Relaxed structures: Fm-3m NaCl(110) on Cmcm BaPdS2(110)

5 cells of NaCl(110) on 3 of BaPdS2(110), with [001] along [001]; the film is strained by +1.0% and −3.4% in the plane and +1.7% along its normal. The learned potential PET-MAD placed the film on the substrate, for up to three pairs of terminations. DFT then relaxed up to 6 Å on each side of the interface, with the rest of the substrate held and the rest of the film rigid, and the same atoms of each slab alone.

The interface (24 Ba, 50 Cl, 50 Na, 24 Pd and 48 S atoms), relaxed in r2SCAN+rVV10:
196
Lattice="5.6048 0 0 0 18.9562 0 0 0 56" pbc="T T F"
S 4.204 4.353 7.172
S 4.204 10.671 7.172
S 4.204 16.99 7.172
Ba 4.206 1.13 7.382
Ba 4.206 7.449 7.382
Ba 4.206 13.768 7.382
S 1.404 6.271 8.203
S 1.404 12.589 8.203
S 1.404 18.908 8.203
Pd 0.011 4.503 9.049
Pd 0.011 10.822 9.049
Pd 0.011 17.14 9.049
Pd 2.798 4.508 9.053
Pd 2.798 10.827 9.053
Pd 2.798 17.145 9.053
S 4.206 2.796 9.921
S 4.206 9.114 9.921
S 4.206 15.433 9.921
S 1.402 4.587 11.001
S 1.402 10.906 11.001
S 1.402 17.225 11.001
Ba 1.404 1.384 11.104
Ba 1.404 7.703 11.104
Ba 1.404 14.021 11.104
Ba 4.204 4.122 12.809
Ba 4.204 10.44 12.809
Ba 4.204 16.759 12.809
S 4.204 0.945 12.899
S 4.204 7.264 12.899
S 4.204 13.582 12.899
S 1.401 2.681 14.002
S 1.401 8.999 14.002
S 1.401 15.318 14.002
Pd 0 0.95 14.808
Pd 2.802 0.95 14.808
Pd 0 7.269 14.808
Pd 2.802 7.269 14.808
Pd 0 13.588 14.808
Pd 2.802 13.588 14.808
S 4.204 5.538 15.615
S 4.204 11.857 15.615
S 4.204 18.176 15.615
S 1.401 0.955 16.718
S 1.401 7.274 16.718
S 1.401 13.592 16.718
Ba 1.401 4.097 16.808
Ba 1.401 10.416 16.808
Ba 1.401 16.735 16.808
Ba 4.204 0.487 18.529
Ba 4.204 6.806 18.529
Ba 4.204 13.125 18.529
S 4.204 3.629 18.619
S 4.204 9.948 18.619
S 4.204 16.267 18.619
S 1.401 5.365 19.722
S 1.401 11.684 19.722
S 1.401 18.003 19.722
Pd 0 3.634 20.529
Pd 2.802 3.634 20.529
Pd 0 9.953 20.529
Pd 2.802 9.953 20.529
Pd 0 16.272 20.529
Pd 2.802 16.272 20.529
S 4.204 1.904 21.335
S 4.204 8.223 21.335
S 4.204 14.541 21.335
S 1.401 3.639 22.438
S 1.401 9.958 22.438
S 1.401 16.277 22.438
Ba 1.401 0.463 22.528
Ba 1.401 6.781 22.528
Ba 1.401 13.1 22.528
Ba 4.172 3.176 24.247
S 4.286 6.301 24.327
Ba 4.196 9.508 24.251
Ba 4.173 15.819 24.294
S 4.231 18.931 24.344
S 4.306 12.633 24.38
S 1.323 1.74 25.378
S 1.394 8.067 25.367
S 1.397 14.417 25.472
Pd 2.765 0.062 26.238
Pd 2.835 6.383 26.227
Pd 5.551 0.061 26.328
Pd 0.015 6.386 26.295
Pd 2.85 12.702 26.279
Pd 0.031 12.717 26.359
S 4.156 4.646 27.15
S 4.168 10.953 27.191
S 4.054 17.29 27.2
Ba 1.247 3.44 27.901
Ba 1.268 9.751 27.911
S 1.471 0.214 28.128
S 1.525 6.538 28.111
Ba 1.022 16.048 28.147
S 1.56 12.844 28.175
Na 3.093 18.072 30.6
Cl 0.476 2.767 30.845
Na 2.783 6.518 30.756
Na 2.88 13.923 30.752
Cl 0.043 14.21 30.789
Cl 0.536 10.29 30.885
Cl 0.22 17.813 30.873
Cl 5.557 6.542 30.979
Na 3.423 10.383 30.961
Na 3.351 2.768 31.052
Cl 2.955 16 32.662
Na 0.34 0.777 32.779
Cl 3.13 0.811 32.781
Na 0.232 4.682 32.847
Cl 3.017 4.656 32.841
Cl 3.045 8.443 32.797
Cl 3.093 12.236 32.823
Na 0.295 12.281 32.779
Na 0.153 16.002 32.805
Na 0.253 8.397 32.85
Cl 0.244 2.722 34.786
Na 3.045 2.732 34.834
Na 3.065 6.551 34.826
Cl 0.238 10.346 34.799
Na 3.037 10.321 34.831
Cl 0.242 14.123 34.812
Na 3.044 14.157 34.795
Cl 0.243 17.896 34.823
Na 3.044 17.865 34.779
Cl 0.259 6.536 34.865
Na 0.245 0.847 36.814
Cl 3.047 0.847 36.814
Na 0.245 4.639 36.814
Cl 3.047 4.639 36.814
Na 0.245 8.43 36.814
Cl 3.047 8.43 36.814
Na 0.245 12.221 36.814
Cl 3.047 12.221 36.814
Na 0.245 16.012 36.814
Cl 3.047 16.012 36.814
Cl 0.245 2.743 38.811
Na 3.047 2.743 38.811
Cl 0.245 6.534 38.811
Na 3.047 6.534 38.811
Cl 0.245 10.325 38.811
Na 3.047 10.325 38.811
Cl 0.245 14.117 38.811
Na 3.047 14.117 38.811
Cl 0.245 17.908 38.811
Na 3.047 17.908 38.811
Na 0.245 0.847 40.808
Cl 3.047 0.847 40.808
Na 0.245 4.639 40.808
Cl 3.047 4.639 40.808
Na 0.245 8.43 40.808
Cl 3.047 8.43 40.808
Na 0.245 12.221 40.808
Cl 3.047 12.221 40.808
Na 0.245 16.012 40.808
Cl 3.047 16.012 40.808
Cl 0.245 2.743 42.804
Na 3.047 2.743 42.804
Cl 0.245 6.534 42.804
Na 3.047 6.534 42.804
Cl 0.245 10.325 42.804
Na 3.047 10.325 42.804
Cl 0.245 14.117 42.804
Na 3.047 14.117 42.804
Cl 0.245 17.908 42.804
Na 3.047 17.908 42.804
Na 0.241 0.848 44.771
Cl 3.047 0.847 44.819
Na 0.241 4.639 44.771
Cl 3.047 4.638 44.819
Na 0.241 8.431 44.771
Cl 3.047 8.429 44.819
Na 0.241 12.222 44.771
Cl 3.047 12.22 44.819
Na 0.241 16.013 44.771
Cl 3.047 16.012 44.819
Cl 0.246 2.744 46.773
Cl 0.246 6.535 46.773
Cl 0.246 10.326 46.773
Cl 0.246 14.117 46.773
Cl 0.246 17.909 46.773
Na 3.053 2.746 46.863
Na 3.053 6.537 46.863
Na 3.053 10.328 46.863
Na 3.053 14.119 46.863
Na 3.053 17.911 46.863
Na 0.246 0.845 48.632
Na 0.246 4.636 48.632
Na 0.246 8.428 48.632
Na 0.246 12.219 48.632
Na 0.246 16.01 48.632
Cl 3.05 0.848 48.825
Cl 3.05 4.639 48.825
Cl 3.05 8.43 48.825
Cl 3.05 12.221 48.825
Cl 3.05 16.013 48.825

The strained slab of Fm-3m NaCl(110) alone (50 Cl and 50 Na atoms), relaxed in r2SCAN+rVV10:
100
Lattice="5.6048 0 0 0 18.9562 0 0 0 32" pbc="T T F"
Cl 0.241 2.741 6.987
Cl 0.236 6.535 6.984
Cl 0.255 10.321 6.981
Cl 0.251 14.118 6.985
Cl 0.245 17.909 6.988
Na 3.041 2.742 7.176
Na 3.033 6.535 7.172
Na 3.058 10.323 7.174
Na 3.05 14.118 7.176
Na 3.044 17.91 7.177
Na 0.246 0.85 8.945
Na 0.239 4.643 8.942
Na 0.247 8.431 8.942
Na 0.256 12.219 8.936
Na 0.248 16.013 8.945
Cl 3.044 0.85 9.041
Cl 3.04 4.642 9.037
Cl 3.047 8.431 9.039
Cl 3.054 12.223 9.037
Cl 3.047 16.015 9.04
Cl 0.24 2.745 10.999
Na 3.044 2.746 11.044
Cl 0.24 6.535 10.999
Na 3.054 6.538 11.044
Cl 0.245 10.326 10.998
Na 3.045 10.329 11.043
Cl 0.245 14.116 10.998
Na 3.042 14.119 11.044
Cl 0.244 17.907 10.998
Na 3.046 17.91 11.044
Na 0.244 0.848 13.009
Cl 3.046 0.848 13.009
Na 0.244 4.64 13.009
Cl 3.046 4.64 13.009
Na 0.244 8.431 13.009
Cl 3.046 8.431 13.009
Na 0.244 12.222 13.009
Cl 3.046 12.222 13.009
Na 0.244 16.013 13.009
Cl 3.046 16.013 13.009
Cl 0.244 2.744 15.005
Na 3.046 2.744 15.005
Cl 0.244 6.535 15.005
Na 3.046 6.535 15.005
Cl 0.244 10.326 15.005
Na 3.046 10.326 15.005
Cl 0.244 14.118 15.005
Na 3.046 14.118 15.005
Cl 0.244 17.909 15.005
Na 3.046 17.909 15.005
Na 0.244 0.848 17.002
Cl 3.046 0.848 17.002
Na 0.244 4.64 17.002
Cl 3.046 4.64 17.002
Na 0.244 8.431 17.002
Cl 3.046 8.431 17.002
Na 0.244 12.222 17.002
Cl 3.046 12.222 17.002
Na 0.244 16.013 17.002
Cl 3.046 16.013 17.002
Cl 0.244 2.744 18.999
Na 3.046 2.744 18.999
Cl 0.244 6.535 18.999
Na 3.046 6.535 18.999
Cl 0.244 10.326 18.999
Na 3.046 10.326 18.999
Cl 0.244 14.118 18.999
Na 3.046 14.118 18.999
Cl 0.244 17.909 18.999
Na 3.046 17.909 18.999
Na 0.24 0.849 20.966
Cl 3.046 0.848 21.014
Na 0.24 4.64 20.966
Cl 3.046 4.639 21.014
Na 0.24 8.432 20.966
Cl 3.046 8.43 21.014
Na 0.24 12.223 20.966
Cl 3.046 12.221 21.014
Na 0.24 16.014 20.966
Cl 3.046 16.012 21.014
Cl 0.245 2.744 22.967
Cl 0.245 6.536 22.967
Cl 0.245 10.327 22.967
Cl 0.245 14.118 22.967
Cl 0.245 17.91 22.967
Na 3.052 2.747 23.058
Na 3.052 6.538 23.058
Na 3.052 10.329 23.058
Na 3.052 14.12 23.058
Na 3.052 17.912 23.058
Na 0.245 0.846 24.826
Na 0.245 4.637 24.826
Na 0.245 8.429 24.826
Na 0.245 12.22 24.826
Na 0.245 16.011 24.826
Cl 3.049 0.849 25.019
Cl 3.049 4.64 25.019
Cl 3.049 8.431 25.019
Cl 3.049 12.222 25.019
Cl 3.049 16.014 25.019
